Relaxed structures from a DFT study of an O vacancy near the interface of HfO2/SiO2 on Si0.75Ge0.25(001) strained to Si

They can include metastable forms and reference structures, such as a clean host or a free molecule. Learned potentials proposed many of the starting structures, and made any amorphous part.

A reaction's end (Ge22H7Hf33NO129Si100), relaxed in r2SCAN:
292
Lattice="10.8885 0 0 0 10.8885 0 1.0626 -0.3853 38.1647" pbc="T T T"
O 2.813 2.769 0.076
O 8.278 8.141 0.121
Si 4.023 3.861 0.224
Si 9.45 9.269 0.2
Si 1.567 1.749 0.325
Si 1.968 7.054 0.294
Si 4.033 9.39 0.276
Si 7.178 6.981 0.396
Si 7.476 1.801 0.485
Si 9.111 3.573 0.483
Ge 2.792 0.056 1.54
Si 0.209 8.132 1.499
Si 8.483 0.049 1.632
Si 5.645 2.768 1.604
Si 3.038 5.503 1.637
Ge 5.553 8.178 1.62
Ge 8.268 5.389 1.731
Ge 10.922 2.752 1.758
Si 4.255 1.376 2.934
Ge 1.518 4.212 2.991
Si 9.767 6.791 2.962
Si 1.48 9.521 2.966
Ge 6.98 9.615 2.96
Si 6.877 4.09 3.129
Si 4.299 6.808 3.105
Si 9.729 1.294 3.17
Ge 8.355 8.161 4.344
Si 5.571 0.039 4.365
Ge 2.889 2.735 4.351
Si 8.304 2.712 4.421
Si 0.159 5.505 4.429
Si 2.87 8.198 4.363
Si 5.607 5.469 4.507
Si 0.215 10.84 4.465
Si 6.93 1.367 5.745
Si 1.52 6.854 5.749
Si 1.542 1.368 5.797
Si 4.211 4.105 5.779
Si 9.687 4.096 5.773
Si 6.991 6.83 5.817
Si 4.24 9.549 5.759
Si 9.694 9.519 5.771
Ge 8.303 0.001 7.13
Ge 5.564 2.716 7.136
Si 2.918 0.041 7.155
Si 11.046 2.73 7.152
Ge 2.851 5.477 7.155
Si 8.362 5.477 7.16
Ge 11.021 8.146 7.166
Si 5.597 8.188 7.159
Si 9.678 1.374 8.518
Si 1.485 4.104 8.545
Ge 6.943 4.132 8.525
Si 4.242 6.824 8.544
Si 6.957 9.522 8.548
Ge 1.517 9.573 8.534
Si 4.243 1.368 8.574
Si 9.675 6.796 8.595
Si 5.632 0.008 9.912
Si 10.976 0.001 9.899
Ge 8.303 2.719 9.932
Si 2.889 2.785 9.888
Si 5.567 5.475 9.927
Si 8.31 8.177 9.937
Si 11.039 5.445 9.956
Ge 2.878 8.17 9.967
Si 1.489 1.393 11.122
Si 6.949 1.336 11.344
Si 4.24 4.12 11.334
Si 9.645 4.114 11.296
Si 6.928 6.82 11.274
Si 9.648 9.537 11.347
Si 4.309 9.553 11.28
Si 1.464 6.816 11.363
Ge 2.867 0.077 12.493
Ge 11.013 2.662 12.552
Si 5.576 2.689 12.691
Si 2.913 5.539 12.698
Ge 8.26 5.473 12.703
Ge 5.651 8.199 12.735
Si 8.301 0.004 12.751
Si 10.96 8.157 12.757
Ge 1.47 4.12 13.9
Si 1.59 9.556 13.896
Si 4.185 1.345 14.025
Si 9.751 1.288 14.069
Si 6.932 3.986 14.091
Si 4.211 6.903 14.161
Si 9.506 6.892 14.195
Ge 6.996 9.589 14.295
Si 2.578 2.535 15.211
Si 10.79 5.258 15.229
Si 0.538 0.159 15.336
Si 8.676 2.927 15.31
Si 5.788 5.63 15.318
Si 3.262 8.765 15.34
Si 5 10.458 15.332
H 7.1 6.442 15.395
O 1.524 1.403 15.754
O 9.73 4.102 15.796
Si 8.024 8.022 15.884
H 0.706 5.837 16.327
O 3.098 3.302 16.55
H 5.236 0.022 16.735
O 8.162 2.163 16.663
O 2.524 8.644 16.832
O 11.235 10.241 16.763
O 5.312 5.439 16.873
N 6.548 8.135 16.863
O 9.161 8.07 17.102
H 6.547 9.007 17.387
H 6.397 7.389 17.535
Si 1.351 9.364 17.713
Si 2.646 3.389 18.101
O 6.51 3.505 18.112
Si 7.905 2.681 18.172
O 1.117 3.962 18.222
O 10.109 5.895 18.224
Si 5.387 4.648 18.272
Si 9.923 7.495 18.403
O 11.356 8.242 18.481
O 9.276 3.441 18.64
O 3.875 4.264 18.738
O 2.762 1.932 18.765
Si 10.558 4.454 18.825
O 2.064 10.288 18.835
O 7.526 1.451 19.124
O 6.009 5.585 19.443
Si 2.141 0.774 19.688
O 9.08 7.742 19.804
O 0.628 1.273 20.048
O 6.728 10.034 20.14
Si 7.599 0.509 20.42
O 10.786 4.657 20.402
O 9.196 0.226 20.61
O 2.996 0.578 21.04
Si 6.43 5.177 20.962
Si 10.456 1.014 21.216
O 7.87 4.51 21.233
Si 9.241 7.976 21.402
Hf 6.037 8.784 21.486
O 5.313 4.149 21.575
O 6.423 6.645 21.672
O 7.132 1.175 21.808
O 3.282 5.744 21.822
O 10.393 8.947 21.79
Hf 9.753 4.438 22
O 4.183 8.213 22.028
O 10.071 2.389 22.068
O 9.361 6.556 22.24
O 7.895 8.549 22.226
O 2.887 3.129 22.327
Si 3.923 4.353 22.347
O 1.584 7.685 22.315
O 11.128 0.272 22.494
Si 3.049 7.173 22.528
O 5.431 10.262 22.741
Hf 3.187 1.023 22.953
O 11.326 4.797 23.312
Hf 0.739 9.223 23.3
Hf 7.62 6.621 23.497
O 2.635 9.939 23.453
Hf 6.619 0.834 23.698
O 4.943 1.943 23.742
O 1.633 1.804 23.908
O 3.878 4.587 24.005
O 6.504 4.993 23.975
Hf 10.476 1.527 24.115
O 8.894 4.848 24.116
O 8.445 1.969 24.168
O 3.384 7.196 24.204
O 5.916 7.604 24.194
Hf 1.885 3.817 24.338
Hf 4.475 9.183 24.294
O 11.499 7.811 24.829
Hf 10.464 6.016 24.899
O 8.766 7.438 24.949
O 10.666 10.587 24.89
Hf 5.073 5.91 25.14
O 6.257 10.133 25.054
O 3.753 0.324 25.223
Hf 7.536 3.591 25.173
O 11.03 3.059 25.418
O 1.414 5.465 25.632
O 6.615 1.656 25.709
Hf 4.575 2.185 25.885
O 2.752 2.999 26.063
O 5.621 3.998 26.086
Hf 2.191 7.302 26.174
O 3.748 8.76 26.195
O 6.729 6.259 26.478
O 3.793 6.007 26.666
O 8.633 9.753 26.683
O 9.819 5.977 26.77
Hf 6.852 -0.26 26.92
Hf 8.327 7.571 26.944
Hf 10.551 10.406 26.948
O 1.483 0.761 27.004
O 1.31 9.105 27.03
O 8.024 3.743 27.066
Hf 3.048 10.461 27.068
O 9.949 1.437 27.192
Hf 0.963 2.699 27.316
O 4.72 0.877 27.515
O 6.52 8.802 27.717
Hf 6.534 4.9 28.046
O 1.977 6.889 28.231
O 10 7.927 28.18
O 7.292 1.116 28.355
O 10.415 3.897 28.361
Hf 8.902 2.479 28.538
O 2.262 3.772 28.478
O 4.927 3.653 28.603
Hf 3.405 5.45 28.651
O 8.047 6.157 28.704
Hf 9.978 5.836 28.912
O 5.248 6.371 29.005
O 2.792 9.709 29.03
O 10.641 10.317 29.029
Hf 0.857 8.494 29.138
Hf 5.618 1.866 29.361
O 0.939 1.848 29.501
Hf 5.779 8.312 29.544
O 7.317 3.451 29.558
O 5.432 10.472 29.82
O 3.746 1.495 30.05
O 11.092 6.917 30.272
O 9.296 1.867 30.433
Hf 2.368 2.95 30.358
O 2.924 5.093 30.536
O 7.394 8.182 30.521
Hf 10.913 0.471 30.742
Hf 3.63 10.351 30.681
O 9.546 4.655 30.886
O 4.417 8.455 31.046
O 0.925 9.344 31.046
O 5.858 2.495 31.394
Hf 7.939 3.228 31.551
O 1.958 0.842 31.752
O 1.059 3.674 31.803
Si 10.581 4.49 32.108
Si 7.717 8.382 32.091
O 3.503 3.36 32.228
O 7.076 4.913 32.218
Hf 11.169 7.853 32.3
O 9.887 0.074 32.431
O 2.396 7.197 32.413
O 9.176 7.818 32.356
O 7.469 9.931 32.46
Hf 2.518 5.168 32.612
Si 4.837 2.586 32.668
O 7.809 1.685 32.776
O 11.238 5.797 32.779
O 6.502 7.572 32.904
O 3.217 9.821 32.855
O 4.269 1.098 33.033
Si 8.412 0.226 33.072
Si 2.754 0.46 33.143
O 4.722 5.925 33.086
Hf 4.056 7.934 33.117
O 9.75 3.572 33.2
Si 6.372 5.919 33.233
O 5.437 3.308 34.001
O 11.19 8.711 34.087
O 1.919 0.765 34.453
O 2.437 5.17 34.572
O 7.176 5.816 34.648
O 8.257 0.045 34.695
Si 9.966 3.417 34.865
O 3.413 7.581 34.97
O 11.495 2.87 35.197
O 8.773 2.489 35.4
O 9.628 4.897 35.406
O 9.248 7.451 35.387
O 3.476 2.525 35.471
Si 5.102 2.782 35.527
Si 10.746 8.121 35.516
Si 1.942 1.948 35.575
Si 8.478 6.042 35.606
Si 2.43 6.422 35.594
Si 7.792 1.221 35.701
O 6.179 1.547 35.654
O 11.81 6.956 35.868
O 5.428 3.773 36.782
O 10.798 9.191 36.767
O 1.835 1.258 37.036
O 2.825 5.845 37.065
O 7.856 5.965 37.104
O 8.108 0.757 37.206
H 5.745 9.579 37.233
H 10.671 3.621 37.328
O 3.976 7.91 37.968

A reaction's end (Ge22H7Hf33NO129Si100), relaxed in r2SCAN:
292
Lattice="10.8885 0 0 0 10.8885 0 1.0626 -0.3853 38.1647" pbc="T T T"
O 2.843 2.77 0.085
O 8.311 8.14 0.128
Si 4.052 3.865 0.219
Si 9.479 9.273 0.194
Si 1.596 1.751 0.327
Si 2.001 7.061 0.291
Si 4.07 9.395 0.275
Si 7.206 6.983 0.395
Si 7.505 1.804 0.485
Si 9.144 3.575 0.481
Ge 2.829 0.061 1.539
Si 0.245 8.142 1.497
Si 8.519 0.055 1.633
Si 5.68 2.779 1.607
Si 3.075 5.511 1.636
Ge 5.589 8.185 1.623
Ge 8.305 5.393 1.728
Ge 0.068 2.759 1.761
Si 4.295 1.38 2.935
Ge 1.558 4.217 2.991
Si 9.807 6.794 2.958
Si 1.521 9.527 2.966
Ge 7.02 9.618 2.963
Si 6.918 4.098 3.132
Si 4.338 6.814 3.107
Si 9.768 1.3 3.172
Ge 8.399 8.163 4.343
Si 5.614 0.046 4.369
Ge 2.931 2.742 4.352
Si 8.348 2.72 4.424
Si 0.202 5.513 4.429
Si 2.913 8.206 4.366
Si 0.261 -0.038 4.466
Si 5.654 5.482 4.511
Si 6.976 1.373 5.747
Si 1.566 6.86 5.749
Si 1.589 1.376 5.802
Si 4.258 4.114 5.774
Si 9.736 4.103 5.777
Si 7.042 6.839 5.829
Si 9.739 9.525 5.763
Si 4.285 9.556 5.766
Ge 8.356 0.007 7.128
Ge 5.612 2.727 7.133
Si 2.966 0.051 7.166
Si 0.21 2.741 7.16
Ge 2.906 5.487 7.152
Si 8.414 5.478 7.173
Si 5.653 8.205 7.17
Ge 11.066 8.156 7.16
Si 9.733 1.371 8.518
Si 1.55 4.115 8.547
Ge 6.996 4.123 8.536
Si 4.306 6.825 8.543
Ge 1.561 9.575 8.535
Si 4.295 1.387 8.58
Si 9.73 6.81 8.598
Si 7.008 9.55 8.563
Si 11.032 0.008 9.909
Si 5.693 0.054 9.933
Ge 8.351 2.692 9.942
Si 2.955 2.805 9.903
Si 5.627 5.473 9.936
Si 11.111 5.466 9.949
Si 8.358 8.19 9.938
Ge 2.941 8.178 9.951
Si 1.555 1.403 11.124
Si 9.707 4.114 11.247
Si 6.978 6.832 11.277
Si 4.356 9.578 11.255
Si 6.997 1.357 11.423
Si 4.315 4.126 11.368
Si 1.561 6.818 11.363
Si 9.687 9.548 11.353
Ge 2.954 0.108 12.5
Ge 11.061 2.68 12.521
Ge 8.336 5.457 12.653
Si 3.006 5.551 12.734
Ge 5.654 8.208 12.707
Si 11.059 8.182 12.71
Si 8.323 -0.039 12.813
Si 5.673 2.769 12.799
Ge 1.557 4.094 13.875
Si 1.632 9.603 13.872
Si 9.764 1.339 14.027
Si 4.285 1.337 14.065
Si 9.669 6.832 14.086
Si 7.015 4.159 14.203
Si 4.294 6.933 14.219
Ge 6.996 9.47 14.35
Si 2.639 2.515 15.205
Si 10.908 5.229 15.228
Si 0.533 0.219 15.264
Si 8.736 2.966 15.324
Si 3.226 8.774 15.366
Si 5.037 10.42 15.399
Si 6.094 5.997 15.456
Si 8.005 7.603 15.597
O 1.564 1.402 15.738
O 9.843 4.094 15.811
H 0.796 5.86 16.317
O 3.112 3.315 16.537
O 8.255 2.144 16.658
O 11.124 10.302 16.666
H 5.293 -0.038 16.807
O 2.406 8.672 16.833
O 5.426 5.723 16.952
O 8.619 7.816 17.141
Si 1.177 9.405 17.648
O 6.574 3.607 17.89
Si 7.922 2.727 18.134
Si 2.675 3.408 18.091
O 1.154 4.008 18.241
Si 5.456 4.719 18.221
O 10.083 5.886 18.172
Si 9.678 7.443 18.337
O 11.05 8.312 18.277
O 9.3 3.448 18.636
O 2.758 1.938 18.748
O 3.937 4.292 18.66
H 5.497 8.062 18.656
Si 10.569 4.476 18.823
O 1.895 10.301 18.804
H 4.194 8.919 19.15
O 7.428 1.599 19.151
N 4.854 8.195 19.432
O 6.056 5.522 19.483
H 4.329 7.33 19.528
Si 2.081 0.795 19.668
O 8.949 7.695 19.786
O 0.607 1.362 20.055
O 6.714 10.15 20.149
Si 7.562 0.613 20.422
O 10.763 4.713 20.395
O 9.166 0.335 20.547
O 2.946 0.536 21
Si 6.404 5.145 21.02
Si 10.423 1.074 21.211
O 7.846 4.495 21.292
Si 9.156 7.98 21.379
Hf 5.935 8.796 21.364
O 5.275 4.11 21.59
O 6.338 6.623 21.703
O 10.335 8.941 21.726
O 7.123 1.258 21.826
O 3.283 5.754 21.822
Hf 9.741 4.475 22.013
O 10.062 2.432 22.089
O 9.308 6.577 22.242
O 4.156 8.226 22.202
O 7.799 8.545 22.163
O 2.839 3.123 22.304
O 1.555 7.681 22.296
Si 3.885 4.336 22.353
O 11.053 0.272 22.471
Si 3.003 7.151 22.584
O 5.326 10.318 22.691
Hf 3.16 0.994 22.934
O 11.313 4.829 23.316
Hf 0.673 9.215 23.27
Hf 7.557 6.635 23.498
O 2.549 9.947 23.454
Hf 6.559 0.834 23.675
O 4.89 1.958 23.736
O 1.604 1.789 23.893
O 3.834 4.567 24.008
O 6.472 4.985 23.983
Hf 10.439 1.516 24.118
O 8.867 4.847 24.114
O 8.418 1.959 24.181
O 3.314 7.143 24.247
Hf 1.842 3.8 24.341
O 5.872 7.576 24.263
Hf 4.451 9.164 24.257
O 11.46 7.803 24.809
Hf 10.423 6.017 24.907
O 10.627 10.568 24.876
O 8.722 7.435 24.955
O 6.238 10.113 25.008
O 3.729 0.314 25.203
Hf 7.509 3.581 25.169
Hf 5.036 5.885 25.163
O 10.998 3.049 25.413
O 6.57 1.639 25.691
O 1.365 5.451 25.654
Hf 4.535 2.175 25.87
O 2.712 2.991 26.066
O 5.587 3.979 26.094
Hf 2.152 7.29 26.171
O 3.704 8.752 26.17
O 6.699 6.234 26.5
O 3.756 5.994 26.683
O 8.598 9.742 26.68
O 9.772 5.969 26.777
Hf 6.814 -0.27 26.886
Hf 8.287 7.559 26.948
Hf 10.518 10.393 26.938
O 1.449 0.749 26.991
O 1.27 9.09 27.023
Hf 3.017 10.446 27.045
O 7.991 3.723 27.066
O 9.922 1.425 27.181
Hf 0.936 2.69 27.317
O 4.684 0.862 27.504
O 6.477 8.798 27.704
Hf 6.506 4.882 28.062
O 1.946 6.883 28.24
O 9.963 7.916 28.184
O 7.259 1.097 28.334
O 10.381 3.881 28.36
Hf 8.87 2.458 28.528
O 2.232 3.768 28.483
O 4.898 3.64 28.622
Hf 3.375 5.448 28.66
O 8.016 6.139 28.724
Hf 9.947 5.823 28.913
O 5.221 6.363 29.015
O 2.767 9.697 29.012
O 10.614 10.309 29.024
Hf 0.827 8.484 29.13
Hf 5.591 1.842 29.356
O 0.921 1.837 29.501
Hf 5.757 8.308 29.539
O 7.294 3.429 29.56
O 5.4 10.462 29.822
O 3.721 1.479 30.053
O 11.062 6.91 30.274
O 9.271 1.846 30.427
Hf 2.352 2.942 30.358
O 2.897 5.084 30.547
O 7.377 8.194 30.515
Hf 10.892 0.461 30.735
Hf 3.59 10.335 30.67
O 9.531 4.634 30.894
O 4.392 8.443 31.04
O 0.919 9.335 31.038
O 5.846 2.47 31.394
Hf 7.922 3.21 31.547
O 1.941 0.83 31.758
O 1.048 3.657 31.813
Si 10.569 4.474 32.112
Si 7.704 8.38 32.086
O 3.496 3.35 32.23
O 7.065 4.897 32.222
Hf 11.157 7.84 32.289
O 9.877 0.062 32.431
O 2.384 7.183 32.416
O 9.164 7.815 32.353
O 7.455 9.924 32.473
Hf 2.505 5.154 32.617
Si 4.827 2.57 32.668
O 7.803 1.678 32.789
O 11.226 5.785 32.78
O 6.492 7.561 32.896
O 3.203 9.809 32.856
O 4.256 1.089 33.047
Si 8.405 0.217 33.078
Si 2.742 0.448 33.145
O 4.716 5.915 33.093
Hf 4.046 7.924 33.107
O 9.747 3.559 33.213
Si 6.366 5.91 33.234
O 5.437 3.294 33.999
O 11.192 8.697 34.082
O 1.918 0.758 34.463
O 2.43 5.164 34.582
O 7.179 5.816 34.648
O 8.261 0.038 34.704
Si 9.969 3.411 34.872
O 3.411 7.58 34.969
O 11.498 2.863 35.21
O 8.779 2.484 35.418
O 9.63 4.891 35.415
O 9.253 7.448 35.392
O 3.481 2.522 35.482
Si 5.108 2.775 35.525
Si 10.753 8.116 35.513
Si 1.948 1.942 35.58
Si 8.482 6.039 35.605
Si 2.433 6.421 35.595
Si 7.798 1.215 35.709
O 6.185 1.541 35.666
O 11.815 6.954 35.882
O 5.443 3.773 36.776
O 10.811 9.195 36.762
O 1.853 1.256 37.046
O 2.843 5.852 37.068
O 7.867 5.969 37.109
O 8.117 0.752 37.216
H 5.784 9.584 37.233
H 10.71 3.628 37.331
O 4.016 7.913 37.968

A reaction's end (Ge22H7Hf33NO129Si100), relaxed in r2SCAN:
292
Lattice="10.8885 0 0 0 10.8885 0 1.0626 -0.3853 38.1647" pbc="T T T"
O 2.846 2.804 0.078
O 8.315 8.174 0.121
Si 4.056 3.897 0.216
Si 9.484 9.305 0.192
Si 1.603 1.783 0.33
Si 2.01 7.096 0.292
Si 4.079 9.427 0.277
Si 7.214 7.015 0.397
Si 7.513 1.838 0.486
Si 9.153 3.61 0.482
Ge 2.839 0.096 1.542
Si 0.255 8.179 1.493
Si 8.529 0.089 1.632
Si 5.687 2.816 1.604
Si 3.083 5.545 1.634
Ge 5.598 8.218 1.626
Ge 8.316 5.43 1.73
Ge 0.076 2.794 1.764
Si 4.305 1.419 2.936
Ge 1.568 4.253 2.992
Si 9.821 6.834 2.957
Si 1.527 9.564 2.967
Ge 7.03 9.655 2.964
Si 6.924 4.137 3.13
Si 4.343 6.847 3.109
Si 9.774 1.335 3.175
Ge 8.417 8.206 4.343
Si 5.626 0.087 4.369
Ge 2.943 2.782 4.355
Si 8.353 2.76 4.425
Si 0.215 5.554 4.43
Si 2.921 8.245 4.365
Si 0.269 -0.001 4.469
Si 5.661 5.518 4.514
Si 1.599 1.415 5.8
Si 6.983 1.417 5.753
Si 4.269 4.149 5.787
Si 9.743 4.146 5.774
Si 1.577 6.901 5.753
Si 7.054 6.881 5.817
Si 4.295 9.597 5.763
Si 9.75 9.569 5.777
Ge 8.369 0.064 7.138
Si 2.977 0.091 7.163
Si 0.221 2.785 7.152
Ge 5.614 2.755 7.154
Ge 2.923 5.536 7.159
Si 8.413 5.519 7.166
Ge 11.077 8.194 7.17
Si 5.679 8.256 7.158
Si 9.75 1.433 8.53
Si 1.554 4.159 8.538
Ge 7.008 4.159 8.54
Si 4.352 6.872 8.531
Ge 1.581 9.617 8.537
Si 4.292 1.411 8.605
Si 9.717 6.852 8.594
Si 7.012 9.613 8.566
Si 11.053 0.062 9.905
Si 2.948 2.849 9.906
Si 5.65 5.514 9.943
Si 11.092 5.492 9.929
Ge 3.003 8.233 9.93
Si 8.361 8.257 9.933
Si 5.697 0.088 9.975
Ge 8.365 2.752 9.965
Si 1.553 1.456 11.148
Si 9.709 4.172 11.296
Si 1.591 6.853 11.255
Si 7.006 6.886 11.275
Si 4.381 9.598 11.325
Si 9.701 9.615 11.341
Si 7.003 1.423 11.446
Si 4.324 4.159 11.358
Ge 2.994 0.201 12.522
Ge 11.014 2.68 12.571
Si 11.184 8.269 12.586
Si 2.93 5.547 12.661
Ge 8.397 5.601 12.694
Si 8.329 0.014 12.826
Si 5.704 2.873 12.831
Ge 5.65 8.143 12.778
Si 1.625 9.706 13.844
Ge 1.558 4.076 13.881
Si 9.928 6.949 14.014
Si 4.332 1.408 14.11
Si 9.684 1.407 14.134
Si 6.973 4.394 14.21
Si 4.107 6.896 14.198
Ge 7.032 9.479 14.332
Si 2.627 2.517 15.25
Si 10.961 5.254 15.245
Si 0.486 0.222 15.307
Si 8.623 3.143 15.341
Si 3.2 8.812 15.309
Si 5.052 10.429 15.384
H 7.689 6.587 15.473
Si 8.444 7.867 15.542
O 1.556 1.38 15.741
Si 5.57 5.827 15.698
O 9.811 4.194 15.815
H 0.828 5.845 16.37
H 5.79 8.117 16.454
O 2.961 3.337 16.607
O 7.971 2.429 16.662
O 11.142 10.254 16.699
H 5.293 -0.077 16.807
O 5.307 4.685 16.838
N 5.713 7.169 16.789
O 2.419 8.653 16.773
O 8.84 8.028 17.147
H 6.263 7.06 17.632
Si 1.229 9.341 17.649
Si 2.509 3.333 18.153
O 9.974 5.869 18.188
Si 7.843 2.6 18.26
O 0.997 3.933 18.271
O 11.189 8.207 18.337
Si 5.286 4.367 18.411
Si 9.758 7.463 18.371
O 6.369 3.182 18.621
O 2.596 1.829 18.706
O 9.184 3.418 18.717
Si 10.445 4.456 18.849
O 1.924 10.197 18.833
O 3.743 4.129 18.88
O 7.757 1.174 18.987
O 5.924 5.493 19.412
Si 2.006 0.691 19.669
O 9.003 7.725 19.811
O 11.377 1.18 20.026
O 6.672 9.957 20.129
Si 7.56 0.417 20.395
O 10.699 4.719 20.412
O 9.108 0.105 20.81
Si 6.378 5.123 20.943
O 2.878 0.535 21.015
O 7.819 4.474 21.246
Si 10.39 0.95 21.26
Si 9.191 7.946 21.411
Hf 5.985 8.718 21.474
O 5.265 4.106 21.582
O 6.375 6.598 21.64
O 6.99 1.195 21.692
O 3.238 5.707 21.828
O 10.359 8.899 21.803
Hf 9.698 4.401 22.014
O 4.13 8.176 22.038
O 10.046 2.355 22.074
O 9.311 6.524 22.242
O 7.843 8.508 22.233
O 2.823 3.098 22.314
Si 3.872 4.311 22.344
O 1.536 7.639 22.334
O 11.13 0.243 22.518
Si 3.003 7.132 22.539
O 5.395 10.219 22.71
Hf 3.106 0.99 22.925
O 11.281 4.77 23.316
Hf 0.7 9.186 23.311
O 2.597 9.904 23.449
Hf 7.574 6.585 23.488
Hf 6.562 0.823 23.617
O 4.872 1.9 23.701
O 1.594 1.784 23.929
O 3.836 4.538 24.006
O 6.458 4.957 23.975
Hf 10.438 1.5 24.137
O 8.399 1.931 24.124
O 8.851 4.817 24.114
O 3.345 7.155 24.212
O 5.872 7.569 24.181
Hf 1.838 3.796 24.344
Hf 4.44 9.158 24.282
O 11.455 7.786 24.844
Hf 10.423 5.991 24.898
O 8.721 7.405 24.941
O 10.631 10.559 24.9
O 6.219 10.127 25.014
Hf 5.03 5.878 25.139
O 3.706 0.297 25.217
Hf 7.489 3.556 25.165
O 10.984 3.037 25.428
O 1.373 5.441 25.636
O 6.564 1.641 25.656
Hf 4.527 2.158 25.848
O 2.709 2.979 26.072
O 5.578 3.97 26.092
Hf 2.157 7.279 26.178
O 3.714 8.737 26.185
O 6.687 6.245 26.476
O 3.757 5.982 26.669
O 8.597 9.731 26.665
O 9.779 5.96 26.77
Hf 6.82 -0.268 26.878
Hf 8.292 7.553 26.935
O 1.447 0.74 27.012
O 1.283 9.088 27.03
Hf 10.515 10.377 26.956
O 7.987 3.723 27.054
Hf 3.017 10.442 27.06
O 9.913 1.411 27.185
Hf 0.937 2.681 27.326
O 4.683 0.877 27.498
O 6.479 8.805 27.7
Hf 6.504 4.889 28.045
O 1.947 6.874 28.235
O 9.975 7.921 28.165
O 7.251 1.11 28.32
O 10.379 3.881 28.357
Hf 8.867 2.461 28.526
O 2.229 3.769 28.486
O 4.896 3.662 28.628
Hf 3.386 5.441 28.66
O 8.018 6.148 28.701
Hf 9.95 5.825 28.906
O 5.225 6.374 29.003
O 2.771 9.693 29.025
O 10.613 10.304 29.036
Hf 0.835 8.482 29.136
Hf 5.588 1.853 29.35
O 0.917 1.84 29.505
Hf 5.761 8.317 29.536
O 7.294 3.44 29.551
O 5.404 10.475 29.817
O 3.72 1.487 30.047
O 11.06 6.913 30.268
O 9.266 1.85 30.423
Hf 2.349 2.946 30.362
O 2.899 5.09 30.544
O 7.381 8.202 30.512
Hf 10.892 0.465 30.743
Hf 3.6 10.345 30.677
O 9.533 4.643 30.887
O 4.402 8.455 31.041
O 0.919 9.338 31.043
O 5.844 2.482 31.387
Hf 7.921 3.22 31.543
O 1.942 0.838 31.758
O 1.047 3.666 31.813
Si 10.569 4.484 32.109
Si 7.707 8.389 32.084
O 3.495 3.358 32.23
O 7.068 4.908 32.22
Hf 11.159 7.848 32.296
O 9.876 0.076 32.437
O 2.389 7.191 32.412
O 9.166 7.824 32.35
O 7.458 9.933 32.472
Hf 2.507 5.163 32.62
Si 4.83 2.58 32.666
O 7.799 1.688 32.782
O 11.227 5.793 32.776
O 6.494 7.57 32.894
O 3.206 9.819 32.855
O 4.26 1.096 33.038
Si 8.402 0.23 33.081
Si 2.745 0.458 33.147
O 4.719 5.924 33.095
Hf 4.051 7.932 33.108
O 9.743 3.572 33.208
Si 6.37 5.919 33.235
O 5.441 3.305 33.994
O 11.195 8.713 34.08
O 1.924 0.771 34.465
O 2.431 5.184 34.583
O 7.184 5.829 34.648
O 8.255 0.055 34.706
Si 9.97 3.427 34.869
O 3.412 7.598 34.966
O 11.499 2.878 35.202
O 8.778 2.501 35.41
O 9.633 4.909 35.409
O 9.257 7.466 35.387
O 3.483 2.541 35.473
Si 5.11 2.795 35.525
Si 10.755 8.137 35.514
Si 1.951 1.96 35.58
Si 8.486 6.057 35.606
Si 2.434 6.441 35.598
Si 7.798 1.234 35.712
O 6.185 1.56 35.668
O 11.816 6.973 35.88
O 5.446 3.8 36.768
O 10.816 9.221 36.755
O 1.857 1.281 37.048
O 2.85 5.88 37.07
O 7.875 5.994 37.11
O 8.124 0.779 37.219
H 5.795 9.617 37.237
H 10.718 3.66 37.33
O 4.027 7.945 37.962
